Relaxed structures from a DFT study of an O vacancy holding one H in amorphous In-Ga-Zn oxide (In:Ga:Zn = 1:1:4)

They can include metastable forms and reference structures, such as a clean host or a free molecule. Learned potentials proposed many of the starting structures, and made any amorphous part.

A periodic cell (Ga12HIn12O83Zn48, charge +1), relaxed in r2SCAN:
156
Lattice="12.551 0 0 0 12.551 0 0 0 12.551" pbc="T T T"
O 6.972 9.239 0.059
O 0.593 8.783 0.172
O 0.667 4.513 0.319
O 10.492 6.141 0.417
In 0.223 6.635 0.427
O 8.681 11.876 0.524
In 6.967 5.956 0.617
O 10.322 2.813 0.663
Zn 1.858 10.178 0.689
O 5.6 11.929 0.683
Zn 3.765 0.019 0.822
Zn 2.082 3.274 0.847
O 0.133 11.41 0.823
O 5.521 2.377 0.93
Zn 3.927 5.735 0.852
Zn 9.262 1.219 1.02
O 7.937 4.327 1.432
O 2.717 1.574 1.509
Zn 9.883 4.536 1.456
Zn 9.97 7.722 1.536
O 10.073 9.646 1.544
Zn 1.091 0.416 1.569
Zn 12.025 9.728 1.737
O 5.37 6.426 1.893
O 8.127 7.254 1.94
Ga 6.939 2.929 2.032
O 3.153 4.392 1.992
O 2.754 11.272 1.966
Zn 6.941 8.86 2.07
O 11.979 7.579 2.197
Ga 9.146 11.09 2.166
O 7.8 1.328 2.389
Zn 6.463 12.368 2.401
In 4.18 2.512 2.714
O 7.493 10.673 2.943
O 10.045 12.517 2.874
O 4.913 0.547 3.285
O 10.133 4.958 3.388
O 0.847 0.537 3.525
O 5.899 3.419 3.495
Zn 2.385 5.005 3.581
Zn 8.485 6.211 3.592
O 5.777 8.451 3.594
Ga 5.462 6.605 3.72
O 0.026 10.428 3.737
In 11.575 6.455 3.834
Zn 11.671 12.308 3.847
In 2.022 11.154 3.86
Zn 8.884 0.853 4.235
O 2.934 3.142 4.376
O 9.845 7.388 4.449
Zn 4.473 9.411 4.448
O 0.913 5.893 4.522
O 6.926 5.954 4.624
O 3.827 6.112 4.596
O 2.638 9.25 4.671
Zn 1.86 1.614 4.784
Zn 7.174 10.53 4.935
Ga 4.754 0.144 5.046
Zn 9.785 3.789 4.957
O 8.453 2.456 5.166
Zn 6.542 2.78 5.191
O 11.694 3.283 5.338
O 2.919 12.448 5.295
Zn 2.571 7.462 5.4
O 10.393 10.092 5.427
O 5.271 10.927 5.359
O 10.906 0.434 5.54
Ga 12.219 9.879 5.483
Zn 3.92 4.298 5.639
O 8.186 12.066 5.568
Ga 9.371 8.604 5.702
H 12.516 8.297 5.777
O 7.604 8.98 6.041
O 5.681 1.282 6.097
In 0.429 4.624 6.155
Ga 11.831 1.727 6.371
Zn 7.178 5.34 6.426
Zn 9.853 11.645 6.502
O 1.108 1.488 6.636
O 5.614 4.092 6.559
O 9.069 4.605 6.69
O 2.3 4.196 6.847
O 0.448 10.97 6.761
Zn 7.25 0.501 6.961
Zn 1.932 12.206 7.032
O 2.122 7.3 7.264
O 9.831 7.942 7.317
Zn 4.713 10.646 7.27
O 5.037 8.738 7.416
O 11.984 5.87 7.488
Zn 9.934 6.076 7.512
Zn 0.23 7.735 7.495
Ga 6.811 8.215 7.56
Zn 9.278 2.991 7.841
O 11.167 2.334 7.982
O 7.175 6.469 8.006
Zn 2.051 2.614 8.091
O 6.121 11.832 8.062
Zn 2.302 5.629 8.238
Ga 4.911 3.879 8.273
O 10.208 11.09 8.348
O 3.347 11.716 8.283
O 8.347 1.292 8.364
O 3.921 2.35 8.471
Zn 3.804 7.868 8.613
Zn 12.234 10.88 8.554
O 4.151 5.555 8.709
Zn 4.735 0.624 8.843
O 11.989 8.88 8.792
In 9.816 9.062 9.025
O 7.51 9.117 9.106
Ga 6.705 10.796 9.44
O 1.139 1.587 9.498
O 1.264 4.59 9.45
Zn 8.033 5.498 9.549
O 9.977 6.253 9.527
Zn 9.404 12.542 9.468
Ga 11.875 1.895 9.628
O 8.771 3.723 9.636
In 11.838 5.274 9.647
O 6.055 3.935 9.733
Zn 7.362 2.317 9.801
O 2.472 8.76 9.795
Zn 5.285 5.778 10.304
In 3.024 10.835 10.256
O 0.682 10.966 10.274
O 5.014 7.662 10.388
O 5.209 10.686 10.449
O 10.993 0.514 10.455
O 5.748 1.263 10.464
O 8.031 11.515 10.496
O 11.429 3.418 10.621
In 0.475 8.805 10.609
O 12.489 6.79 10.908
Zn 6.802 8.225 10.884
Ga 2.039 1.502 11.111
O 9.847 8.92 11.083
Zn 1.958 4.9 11.196
Zn 9.562 3.06 11.297
O 7.743 6.524 11.278
Zn 9.768 6.963 11.358
Zn 3.376 7.949 11.441
O 3.065 0.047 11.451
In 5.078 2.998 11.546
O 2.943 3.112 11.508
Zn 12.261 12.117 11.621
O 8.127 1.878 11.772
In 6.952 0.197 11.893
Zn 8.778 10.192 12.034
O 5.277 5.04 12.105
O 3.409 9.729 12.2
O 0.585 1.397 12.308
O 2.517 6.44 12.269
Zn 5.273 10.18 12.364
Zn 12.069 3.011 12.492

A periodic cell (Ga12HIn12O83Zn48, charge +1), relaxed in HSE06:
156
Lattice="12.551 0 0 0 12.551 0 0 0 12.551" pbc="T T T"
O 6.954 9.235 0.049
O 0.588 8.787 0.176
O 0.664 4.524 0.331
O 10.482 6.147 0.416
In 0.216 6.642 0.427
O 8.678 11.872 0.52
In 6.962 5.948 0.619
O 10.319 2.825 0.655
Zn 1.862 10.189 0.68
O 5.604 11.939 0.664
Zn 3.762 0.019 0.817
Zn 2.083 3.274 0.848
O 0.147 11.416 0.82
O 5.514 2.385 0.925
Zn 3.927 5.724 0.861
Zn 9.253 1.226 1.004
O 7.924 4.315 1.399
O 2.725 1.576 1.512
Zn 9.867 4.542 1.461
Zn 9.966 7.723 1.533
Zn 1.091 0.43 1.566
O 10.07 9.647 1.559
Zn 12.016 9.734 1.717
O 5.378 6.409 1.895
O 8.126 7.246 1.942
Ga 6.932 2.926 2.023
O 3.145 4.387 2
O 2.768 11.261 1.973
Zn 6.946 8.857 2.064
O 11.979 7.559 2.192
Ga 9.143 11.097 2.158
O 7.797 1.331 2.372
Zn 6.462 12.373 2.384
In 4.181 2.517 2.709
O 7.497 10.677 2.938
O 10.042 12.511 2.878
O 4.918 0.557 3.276
O 10.12 4.961 3.39
O 0.846 0.538 3.517
O 5.897 3.414 3.481
Zn 2.381 4.998 3.594
Zn 8.48 6.233 3.61
O 5.757 8.446 3.564
Ga 5.458 6.606 3.716
O 0.032 10.431 3.749
In 11.564 6.439 3.814
In 2.013 11.159 3.845
Zn 11.671 12.31 3.85
Zn 8.881 0.85 4.23
O 2.946 3.136 4.376
Zn 4.482 9.449 4.404
O 0.869 5.853 4.506
O 9.865 7.367 4.488
O 6.915 5.965 4.631
O 3.82 6.119 4.596
O 2.651 9.268 4.655
Zn 1.865 1.608 4.778
Zn 7.189 10.534 4.938
Ga 4.757 0.145 5.03
Zn 9.79 3.79 4.97
O 8.454 2.46 5.14
Zn 6.543 2.776 5.176
O 5.281 10.935 5.349
O 2.924 12.436 5.275
O 11.698 3.284 5.362
Zn 2.612 7.498 5.42
Ga 12.232 9.872 5.486
O 10.41 10.07 5.452
O 10.933 0.424 5.552
Zn 3.916 4.301 5.646
O 8.2 12.065 5.576
Ga 9.383 8.592 5.723
H 12.532 8.285 5.769
O 7.613 8.972 6.031
O 5.689 1.274 6.075
In 0.416 4.638 6.16
Ga 11.84 1.724 6.379
Zn 7.173 5.342 6.434
Zn 9.87 11.639 6.497
O 1.114 1.468 6.629
O 5.612 4.085 6.563
O 9.07 4.606 6.701
O 2.276 4.188 6.843
O 0.461 10.942 6.773
Zn 7.248 0.499 6.958
Zn 1.943 12.179 7.01
O 2.137 7.301 7.27
Zn 4.724 10.649 7.264
O 9.794 7.942 7.351
O 5.051 8.745 7.427
O 11.995 5.874 7.5
Zn 9.95 6.074 7.526
Zn 0.248 7.738 7.51
Ga 6.823 8.22 7.558
Zn 9.287 2.993 7.863
O 11.17 2.318 7.985
O 7.17 6.474 8.011
Zn 2.069 2.58 8.062
O 6.12 11.836 8.065
Zn 2.315 5.616 8.23
Ga 4.917 3.867 8.276
O 3.344 11.704 8.285
O 8.342 1.292 8.368
O 10.208 11.09 8.357
O 3.932 2.338 8.454
Zn 3.818 7.88 8.626
Zn 12.233 10.864 8.559
O 4.156 5.535 8.706
O 11.985 8.87 8.81
Zn 4.73 0.61 8.865
In 9.815 9.083 9.03
O 7.505 9.128 9.103
Ga 6.698 10.798 9.438
O 1.142 1.615 9.505
O 1.263 4.64 9.476
O 9.985 6.217 9.538
Zn 9.406 12.547 9.476
Ga 11.881 1.906 9.631
O 8.758 3.718 9.644
Zn 8.038 5.498 9.552
O 6.043 3.92 9.743
In 11.852 5.29 9.665
Zn 7.357 2.311 9.806
O 2.464 8.765 9.801
Zn 5.27 5.769 10.307
In 3.016 10.834 10.252
O 0.684 10.955 10.278
O 5.001 7.654 10.39
O 5.196 10.687 10.429
O 11.005 0.523 10.452
O 5.74 1.268 10.484
O 8.015 11.521 10.495
O 11.43 3.429 10.611
In 0.48 8.807 10.617
O 12.466 6.813 10.926
Zn 6.795 8.213 10.873
Ga 2.041 1.513 11.113
O 9.814 8.919 11.072
Zn 1.959 4.907 11.22
Zn 9.56 3.07 11.297
O 7.728 6.517 11.284
Zn 9.761 6.962 11.35
O 3.045 0.044 11.442
Zn 3.368 7.957 11.446
O 2.949 3.114 11.513
In 5.076 3.002 11.552
Zn 12.279 12.125 11.615
O 8.142 1.855 11.761
In 6.953 0.202 11.887
Zn 8.743 10.191 12.025
O 5.273 5.037 12.107
O 3.405 9.742 12.188
O 0.593 1.419 12.312
O 2.514 6.452 12.289
Zn 5.269 10.196 12.344
Zn 12.064 3.03 12.482

A periodic cell (Ga12HIn12O83Zn48, net moment 1 μB), relaxed in r2SCAN:
156
Lattice="12.551 0 0 0 12.551 0 0 0 12.551" pbc="T T T"
O 6.96 9.253 0.041
O 0.579 8.778 0.216
O 0.663 4.505 0.358
O 10.48 6.175 0.454
In 0.191 6.628 0.495
O 8.682 11.886 0.527
In 6.943 5.947 0.57
O 10.309 2.829 0.675
Zn 1.854 10.159 0.713
O 5.589 11.918 0.687
Zn 3.752 0.004 0.832
O 5.526 2.346 0.907
Zn 2.067 3.239 0.869
Zn 3.927 5.731 0.855
O 0.121 11.403 0.857
Zn 9.257 1.223 0.992
O 7.924 4.286 1.299
O 2.71 1.547 1.539
Zn 9.86 4.562 1.48
O 10.066 9.665 1.491
Zn 1.085 0.394 1.611
Zn 9.938 7.739 1.671
Zn 12.017 9.71 1.778
O 5.372 6.388 1.899
O 8.062 7.242 1.863
Ga 6.951 2.919 1.995
O 3.19 4.346 1.971
O 2.746 11.257 1.983
Zn 6.925 8.858 2.061
Ga 9.152 11.094 2.167
O 11.977 7.577 2.259
O 7.815 1.324 2.374
Zn 6.476 12.366 2.398
In 4.202 2.494 2.717
O 7.494 10.671 2.939
O 10.059 12.487 2.92
O 4.925 0.533 3.285
O 10.046 5.022 3.379
O 5.931 3.415 3.463
Zn 2.438 4.99 3.55
O 0.842 0.506 3.565
Zn 8.435 6.256 3.56
O 5.769 8.437 3.588
Ga 5.47 6.587 3.725
O 0.036 10.385 3.796
In 11.501 6.557 3.946
In 2.031 11.127 3.89
Zn 11.674 12.249 3.919
O 9.686 7.705 4.096
Zn 8.925 0.872 4.26
O 2.971 3.113 4.38
O 1.073 5.984 4.453
Zn 4.493 9.362 4.529
O 6.935 5.954 4.648
O 3.872 6.09 4.603
O 2.649 9.236 4.691
Zn 1.862 1.615 4.802
Zn 7.175 10.561 4.932
Ga 4.758 0.146 5.05
Zn 9.801 3.843 4.963
O 8.473 2.487 5.153
Zn 6.556 2.799 5.175
O 11.707 3.294 5.346
Zn 2.443 7.394 5.283
O 2.929 12.441 5.314
O 5.275 10.93 5.369
O 10.449 10.078 5.513
O 10.908 0.448 5.577
H 11.231 5.987 5.608
Ga 9.338 8.618 5.62
Ga 12.276 9.804 5.572
O 8.21 12.072 5.584
Zn 3.876 4.322 5.668
O 7.588 9.02 6.048
O 5.708 1.285 6.077
In 0.359 4.786 6.068
Ga 11.841 1.76 6.382
O 5.608 4.085 6.547
Zn 7.188 5.338 6.451
Zn 9.873 11.643 6.534
O 1.11 1.477 6.653
O 9.08 4.619 6.736
O 2.206 4.213 6.815
O 0.455 10.981 6.825
Zn 7.26 0.51 6.97
Zn 1.932 12.226 7.059
O 2.152 7.299 7.23
O 9.778 7.89 7.225
Zn 4.709 10.663 7.281
O 5.024 8.756 7.409
Zn 10.106 6.052 7.481
Zn 0.323 7.808 7.539
Ga 6.796 8.226 7.546
O 12.13 5.901 7.683
Zn 9.283 3.006 7.871
O 11.161 2.334 8.003
O 7.112 6.478 8.02
Zn 2 2.659 8.095
O 6.118 11.849 8.07
Zn 2.255 5.611 8.233
Ga 4.887 3.859 8.251
O 3.343 11.717 8.305
O 8.347 1.305 8.384
O 3.881 2.34 8.439
O 10.178 11.067 8.381
Zn 3.767 7.857 8.566
Zn 12.194 10.889 8.599
O 4.124 5.538 8.671
O 11.967 8.879 8.809
Zn 4.712 0.629 8.859
In 9.799 8.987 8.976
O 7.5 9.118 9.095
Ga 6.697 10.797 9.441
O 1.123 1.585 9.51
O 1.303 4.567 9.52
Zn 8.096 5.566 9.503
O 10.002 6.318 9.524
Zn 9.389 12.533 9.493
Ga 11.86 1.891 9.648
O 8.76 3.765 9.66
O 6.019 3.905 9.718
In 11.866 5.275 9.726
Zn 7.355 2.334 9.806
O 2.43 8.742 9.79
Zn 5.302 5.774 10.241
In 3.003 10.816 10.261
O 0.664 10.955 10.311
O 4.991 7.653 10.36
O 5.191 10.669 10.437
O 10.994 0.494 10.466
O 5.731 1.259 10.467
O 8.008 11.517 10.51
O 11.414 3.414 10.648
In 0.434 8.806 10.653
Zn 6.776 8.232 10.871
O 12.488 6.796 10.974
O 9.852 8.935 11.048
Ga 2.022 1.489 11.121
O 7.738 6.545 11.246
Zn 9.531 3.119 11.331
Zn 1.98 4.903 11.251
Zn 9.764 6.995 11.397
Zn 3.36 7.931 11.419
O 3.046 0.031 11.46
In 5.061 3.001 11.539
O 2.934 3.086 11.536
O 8.141 1.856 11.739
Zn 12.248 12.113 11.659
In 6.934 0.2 11.899
Zn 8.792 10.186 12.037
O 5.25 5.053 12.065
O 3.394 9.713 12.196
O 0.577 1.392 12.333
O 2.508 6.451 12.309
Zn 5.257 10.177 12.356
Zn 12.061 3.009 12.518

A periodic cell (Ga12HIn12O83Zn48, net moment 1 μB), relaxed in HSE06:
156
Lattice="12.551 0 0 0 12.551 0 0 0 12.551" pbc="T T T"
O 6.94 9.247 0.035
O 0.571 8.779 0.218
O 0.66 4.516 0.37
O 10.473 6.184 0.454
In 0.178 6.633 0.496
O 8.677 11.883 0.526
In 6.942 5.941 0.579
O 10.308 2.84 0.671
Zn 1.853 10.169 0.699
O 5.594 11.931 0.666
Zn 3.752 0.007 0.821
O 0.129 11.408 0.848
O 5.523 2.358 0.905
Zn 2.072 3.243 0.865
Zn 3.93 5.723 0.864
Zn 9.251 1.231 0.987
O 7.916 4.286 1.298
O 2.721 1.552 1.535
Zn 9.852 4.568 1.485
O 10.059 9.664 1.505
Zn 1.094 0.399 1.603
Zn 9.938 7.737 1.679
Zn 12.005 9.716 1.754
O 5.38 6.384 1.901
O 8.061 7.238 1.867
Ga 6.945 2.92 1.993
O 3.186 4.341 1.976
O 2.745 11.26 1.98
Zn 6.923 8.853 2.063
Ga 9.146 11.1 2.162
O 11.979 7.557 2.261
O 7.809 1.327 2.361
Zn 6.473 12.369 2.382
In 4.202 2.496 2.711
O 7.495 10.675 2.937
O 10.053 12.487 2.917
O 4.926 0.539 3.276
O 10.047 5.027 3.384
O 5.925 3.406 3.455
O 0.846 0.509 3.552
Zn 2.445 4.982 3.562
Zn 8.433 6.265 3.571
O 5.749 8.433 3.576
Ga 5.466 6.588 3.724
O 0.037 10.398 3.798
In 11.499 6.547 3.941
In 2.024 11.125 3.871
Zn 11.675 12.266 3.908
O 9.697 7.692 4.122
Zn 8.921 0.869 4.26
O 2.982 3.107 4.378
O 1.065 5.976 4.455
Zn 4.49 9.378 4.515
O 6.926 5.96 4.65
O 3.869 6.09 4.603
O 2.644 9.239 4.666
Zn 1.869 1.607 4.794
Zn 7.185 10.562 4.937
Ga 4.759 0.14 5.033
Zn 9.812 3.848 4.975
O 8.477 2.494 5.129
Zn 6.559 2.791 5.163
Zn 2.432 7.399 5.282
O 2.932 12.423 5.292
O 11.721 3.299 5.362
O 5.279 10.932 5.364
O 10.456 10.062 5.528
O 10.931 0.445 5.581
H 11.251 6 5.609
Ga 9.35 8.606 5.641
Ga 12.278 9.816 5.56
O 8.218 12.072 5.591
Zn 3.881 4.322 5.671
O 7.598 9.012 6.046
O 5.713 1.274 6.054
In 0.358 4.797 6.071
Ga 11.852 1.761 6.385
Zn 7.184 5.34 6.455
Zn 9.888 11.642 6.525
O 1.116 1.458 6.643
O 5.61 4.076 6.556
O 9.082 4.619 6.744
O 2.193 4.205 6.811
O 0.466 10.952 6.832
Zn 7.254 0.505 6.969
Zn 1.941 12.199 7.035
O 2.152 7.296 7.236
O 9.768 7.897 7.257
Zn 4.719 10.667 7.282
O 5.036 8.763 7.42
Zn 10.099 6.055 7.504
Ga 6.804 8.23 7.548
Zn 0.318 7.788 7.562
O 12.125 5.889 7.686
Zn 9.291 3.005 7.886
O 11.163 2.316 8.002
O 7.121 6.486 8.021
Zn 2.02 2.627 8.065
O 6.116 11.853 8.077
Zn 2.266 5.596 8.227
Ga 4.895 3.852 8.258
O 3.339 11.707 8.307
O 8.341 1.303 8.385
O 3.895 2.331 8.428
O 10.183 11.07 8.384
Zn 3.772 7.865 8.567
Zn 12.199 10.867 8.601
O 4.129 5.522 8.671
O 11.964 8.868 8.834
Zn 4.706 0.617 8.883
In 9.798 9.016 8.98
O 7.496 9.13 9.092
Ga 6.691 10.799 9.442
O 1.127 1.61 9.513
O 1.302 4.609 9.543
Zn 8.095 5.559 9.513
O 10.009 6.276 9.542
Zn 9.393 12.536 9.497
Ga 11.867 1.901 9.647
O 8.747 3.754 9.664
O 6.009 3.894 9.731
In 11.88 5.287 9.736
Zn 7.352 2.327 9.81
O 2.428 8.748 9.795
Zn 5.281 5.767 10.252
In 2.996 10.816 10.257
O 0.669 10.942 10.314
O 4.983 7.648 10.36
O 5.179 10.671 10.419
O 11.005 0.504 10.46
O 5.727 1.264 10.488
O 7.995 11.524 10.509
O 11.417 3.422 10.637
In 0.449 8.802 10.659
Zn 6.772 8.22 10.863
O 12.478 6.808 10.988
O 9.811 8.931 11.036
Ga 2.026 1.503 11.12
Zn 9.534 3.118 11.327
Zn 1.978 4.916 11.272
O 7.722 6.534 11.256
O 3.031 0.032 11.445
Zn 9.755 6.994 11.389
Zn 3.36 7.94 11.423
In 5.06 3.006 11.547
O 2.942 3.091 11.537
Zn 12.266 12.121 11.648
O 8.152 1.842 11.737
In 6.941 0.207 11.895
Zn 8.757 10.182 12.035
O 5.252 5.049 12.072
O 3.389 9.727 12.184
O 0.586 1.413 12.332
O 2.514 6.464 12.324
Zn 5.253 10.194 12.337
Zn 12.057 3.025 12.506

A periodic cell (Ga12HIn12O83Zn48, charge -1), relaxed in r2SCAN:
156
Lattice="12.551 0 0 0 12.551 0 0 0 12.551" pbc="T T T"
O 6.961 9.242 0.036
O 0.574 8.759 0.241
O 0.678 4.495 0.363
O 10.472 6.145 0.453
In 0.159 6.609 0.539
O 8.687 11.876 0.53
In 6.959 5.953 0.561
O 10.319 2.807 0.669
Zn 1.845 10.146 0.728
O 5.591 11.903 0.691
Zn 3.952 5.737 0.834
Zn 3.755 12.545 0.822
O 5.541 2.307 0.881
Zn 2.087 3.242 0.867
O 0.118 11.393 0.873
Zn 9.285 1.201 0.999
O 7.926 4.251 1.198
O 2.725 1.541 1.525
Zn 9.854 4.538 1.482
O 10.059 9.652 1.513
Zn 1.092 0.395 1.605
Zn 9.958 7.709 1.746
Zn 12.012 9.676 1.801
O 3.264 4.319 1.939
O 5.391 6.399 1.893
O 8.073 7.234 1.876
Ga 6.966 2.908 1.956
O 2.746 11.256 1.986
Zn 6.949 8.86 2.052
Ga 9.164 11.094 2.174
O 11.924 7.548 2.3
O 7.823 1.318 2.362
Zn 6.486 12.36 2.399
In 4.226 2.476 2.711
O 7.506 10.675 2.945
O 10.059 12.511 2.906
O 4.935 0.519 3.287
O 5.967 3.409 3.431
O 9.966 4.965 3.376
Zn 2.548 5.036 3.498
O 0.858 0.537 3.559
Zn 8.446 6.228 3.573
O 5.791 8.457 3.579
Ga 5.512 6.601 3.724
O 0.03 10.433 3.797
In 2.035 11.148 3.897
Zn 11.682 12.306 3.9
In 11.504 6.465 4.046
O 9.699 7.659 4.144
Zn 8.926 0.867 4.275
O 3.017 3.104 4.368
O 1.275 6.085 4.391
Zn 4.496 9.371 4.498
O 3.965 6.097 4.635
O 6.952 5.965 4.668
O 2.664 9.278 4.726
Zn 1.865 1.65 4.817
Zn 7.169 10.56 4.936
Zn 9.803 3.807 4.971
Ga 4.754 0.149 5.056
O 8.458 2.459 5.198
Zn 6.547 2.805 5.164
O 11.69 3.232 5.326
Zn 2.494 7.407 5.293
O 2.927 12.457 5.323
O 5.271 10.934 5.37
O 10.396 10.107 5.49
O 10.902 0.423 5.583
Ga 9.324 8.622 5.625
Ga 12.218 9.899 5.554
O 8.189 12.076 5.591
Zn 3.848 4.341 5.68
In 0.317 4.852 5.904
H 0.019 8.36 5.876
O 5.698 1.293 6.08
O 7.574 9.02 6.056
Ga 11.835 1.742 6.393
O 5.6 4.071 6.544
Zn 7.174 5.326 6.463
Zn 9.846 11.648 6.554
O 1.104 1.467 6.658
O 9.07 4.615 6.738
O 2.134 4.212 6.763
O 0.432 10.998 6.837
Zn 7.246 0.522 6.975
Zn 1.92 12.231 7.066
O 9.78 7.897 7.224
O 2.192 7.324 7.265
Zn 4.697 10.661 7.276
O 5.022 8.763 7.428
Zn 10.09 6.053 7.461
Zn 0.318 7.761 7.546
O 12.086 5.895 7.62
Ga 6.788 8.225 7.555
Zn 9.276 2.998 7.869
O 11.132 2.285 8.014
O 7.101 6.476 8.029
Zn 1.961 2.691 8.081
O 6.106 11.848 8.074
Ga 4.875 3.821 8.242
Zn 2.239 5.593 8.179
O 3.328 11.702 8.309
O 8.339 1.295 8.395
O 3.846 2.319 8.426
O 10.171 11.052 8.393
Zn 3.734 7.871 8.561
Zn 12.191 10.875 8.614
O 4.102 5.484 8.665
O 11.98 8.862 8.821
Zn 4.691 0.619 8.866
In 9.809 8.962 8.991
O 7.5 9.117 9.102
Ga 6.688 10.795 9.443
O 1.111 1.586 9.508
O 1.292 4.57 9.498
Zn 8.104 5.576 9.505
O 10 6.352 9.522
Zn 9.384 12.524 9.508
Ga 11.847 1.884 9.66
O 8.762 3.775 9.662
O 6.012 3.876 9.706
In 11.858 5.284 9.69
Zn 7.357 2.329 9.811
O 2.417 8.747 9.817
Zn 5.283 5.756 10.213
O 4.976 7.637 10.344
In 2.99 10.807 10.27
O 0.651 10.943 10.33
O 5.181 10.648 10.437
O 10.987 0.486 10.484
O 5.719 1.245 10.468
O 7.996 11.508 10.519
O 11.413 3.422 10.643
In 0.421 8.785 10.674
Zn 6.756 8.226 10.858
O 12.495 6.764 10.997
Ga 2.018 1.489 11.114
O 9.877 8.937 11.064
Zn 1.954 4.918 11.236
O 7.744 6.56 11.241
Zn 9.527 3.132 11.34
Zn 9.77 6.995 11.417
Zn 3.358 7.926 11.424
O 3.043 0.028 11.452
In 5.053 2.997 11.53
O 2.927 3.088 11.522
O 8.157 1.835 11.71
Zn 12.242 12.102 11.675
In 6.931 0.204 11.908
O 5.268 5.05 12.047
Zn 8.792 10.174 12.043
O 3.393 9.707 12.214
O 0.576 1.384 12.331
O 2.52 6.442 12.307
Zn 5.257 10.166 12.357
Zn 12.069 3.013 12.511

A periodic cell (Ga12HIn12O83Zn48, charge -1), relaxed in HSE06:
156
Lattice="12.551 0 0 0 12.551 0 0 0 12.551" pbc="T T T"
O 6.939 9.236 0.027
O 0.562 8.756 0.253
O 0.674 4.509 0.381
O 10.46 6.154 0.45
O 8.682 11.871 0.527
In 6.957 5.945 0.561
In 0.131 6.611 0.552
O 10.319 2.82 0.662
Zn 1.842 10.155 0.717
O 5.595 11.915 0.67
Zn 3.96 5.725 0.84
Zn 3.752 12.546 0.814
O 5.539 2.315 0.872
Zn 2.091 3.243 0.863
O 0.125 11.395 0.87
Zn 9.274 1.21 0.98
O 7.915 4.243 1.177
O 2.733 1.543 1.523
Zn 9.84 4.545 1.486
O 10.051 9.653 1.524
Zn 1.099 0.398 1.604
Zn 9.953 7.709 1.76
Zn 11.998 9.677 1.786
Ga 6.961 2.906 1.946
O 3.266 4.308 1.939
O 5.403 6.384 1.894
O 8.067 7.228 1.869
O 2.745 11.255 1.986
Zn 6.948 8.853 2.052
Ga 9.16 11.1 2.169
O 7.822 1.32 2.343
O 11.912 7.522 2.314
Zn 6.487 12.363 2.381
In 4.23 2.474 2.704
O 7.507 10.68 2.942
O 10.057 12.502 2.913
O 4.939 0.521 3.276
O 5.967 3.396 3.418
O 9.943 4.971 3.374
Zn 2.569 5.022 3.508
O 0.86 0.533 3.552
Zn 8.434 6.24 3.579
O 5.771 8.449 3.56
Ga 5.512 6.598 3.723
O 0.035 10.435 3.812
In 2.029 11.142 3.883
Zn 11.685 12.306 3.902
In 11.474 6.466 4.071
O 9.681 7.673 4.149
Zn 8.931 0.865 4.278
O 3.037 3.088 4.368
O 1.3 6.075 4.382
Zn 4.502 9.385 4.49
O 3.979 6.092 4.64
O 6.945 5.969 4.674
O 2.668 9.279 4.699
Zn 1.87 1.642 4.808
Zn 7.182 10.567 4.941
Ga 4.755 0.146 5.038
Zn 9.818 3.816 4.979
O 8.467 2.468 5.175
Zn 6.554 2.799 5.151
O 11.707 3.236 5.339
Zn 2.484 7.403 5.282
O 2.931 12.437 5.303
O 5.279 10.938 5.365
O 10.412 10.087 5.521
O 10.928 0.419 5.593
Ga 9.329 8.615 5.642
Ga 12.23 9.893 5.562
O 8.204 12.076 5.602
Zn 3.848 4.34 5.687
In 0.299 4.887 5.89
H 0.028 8.349 5.87
O 5.707 1.281 6.053
O 7.579 9.02 6.057
Ga 11.847 1.748 6.394
Zn 7.172 5.328 6.471
O 1.111 1.449 6.649
O 5.604 4.059 6.551
Zn 9.866 11.646 6.552
O 2.108 4.211 6.751
O 9.074 4.619 6.751
O 0.442 10.974 6.854
Zn 7.242 0.52 6.974
Zn 1.927 12.209 7.045
O 2.199 7.325 7.27
O 9.755 7.899 7.252
Zn 4.708 10.67 7.276
O 5.033 8.775 7.439
Zn 10.116 6.056 7.465
O 12.104 5.895 7.646
Zn 0.326 7.76 7.562
Ga 6.794 8.231 7.557
Zn 9.286 3.001 7.886
O 11.136 2.271 8.014
Zn 1.975 2.668 8.049
O 7.099 6.485 8.033
O 6.104 11.855 8.081
Ga 4.88 3.811 8.245
Zn 2.24 5.578 8.168
O 3.323 11.694 8.314
O 8.335 1.296 8.396
O 3.854 2.309 8.41
O 10.174 11.055 8.404
Zn 3.733 7.881 8.555
Zn 12.193 10.857 8.624
O 4.1 5.461 8.66
O 11.976 8.852 8.847
Zn 4.682 0.61 8.889
In 9.809 8.985 8.992
O 7.494 9.129 9.1
Ga 6.681 10.797 9.443
O 1.114 1.613 9.511
O 1.294 4.611 9.527
Zn 8.115 5.577 9.502
O 10.012 6.316 9.534
Zn 9.386 12.531 9.517
Ga 11.854 1.897 9.659
O 8.747 3.767 9.668
O 5.999 3.861 9.715
In 11.875 5.3 9.707
Zn 7.353 2.325 9.813
O 2.41 8.755 9.822
Zn 5.262 5.749 10.213
O 4.965 7.632 10.338
In 2.982 10.808 10.268
O 0.654 10.929 10.341
O 5.169 10.651 10.421
O 11 0.497 10.48
O 5.714 1.25 10.486
O 7.981 11.516 10.519
O 11.414 3.433 10.633
In 0.432 8.78 10.687
Zn 6.75 8.213 10.846
O 12.489 6.777 11.02
O 9.836 8.934 11.049
Ga 2.018 1.504 11.112
O 7.729 6.55 11.243
Zn 9.526 3.139 11.338
Zn 1.953 4.937 11.261
O 3.025 0.03 11.439
Zn 9.757 6.995 11.407
Zn 3.358 7.935 11.425
In 5.049 3.003 11.534
O 2.933 3.091 11.525
O 8.173 1.814 11.704
Zn 12.258 12.112 11.669
In 6.932 0.211 11.902
O 5.27 5.047 12.045
Zn 8.757 10.17 12.039
O 3.385 9.72 12.203
O 0.585 1.405 12.333
O 2.533 6.455 12.324
Zn 5.251 10.182 12.339
Zn 12.065 3.03 12.5
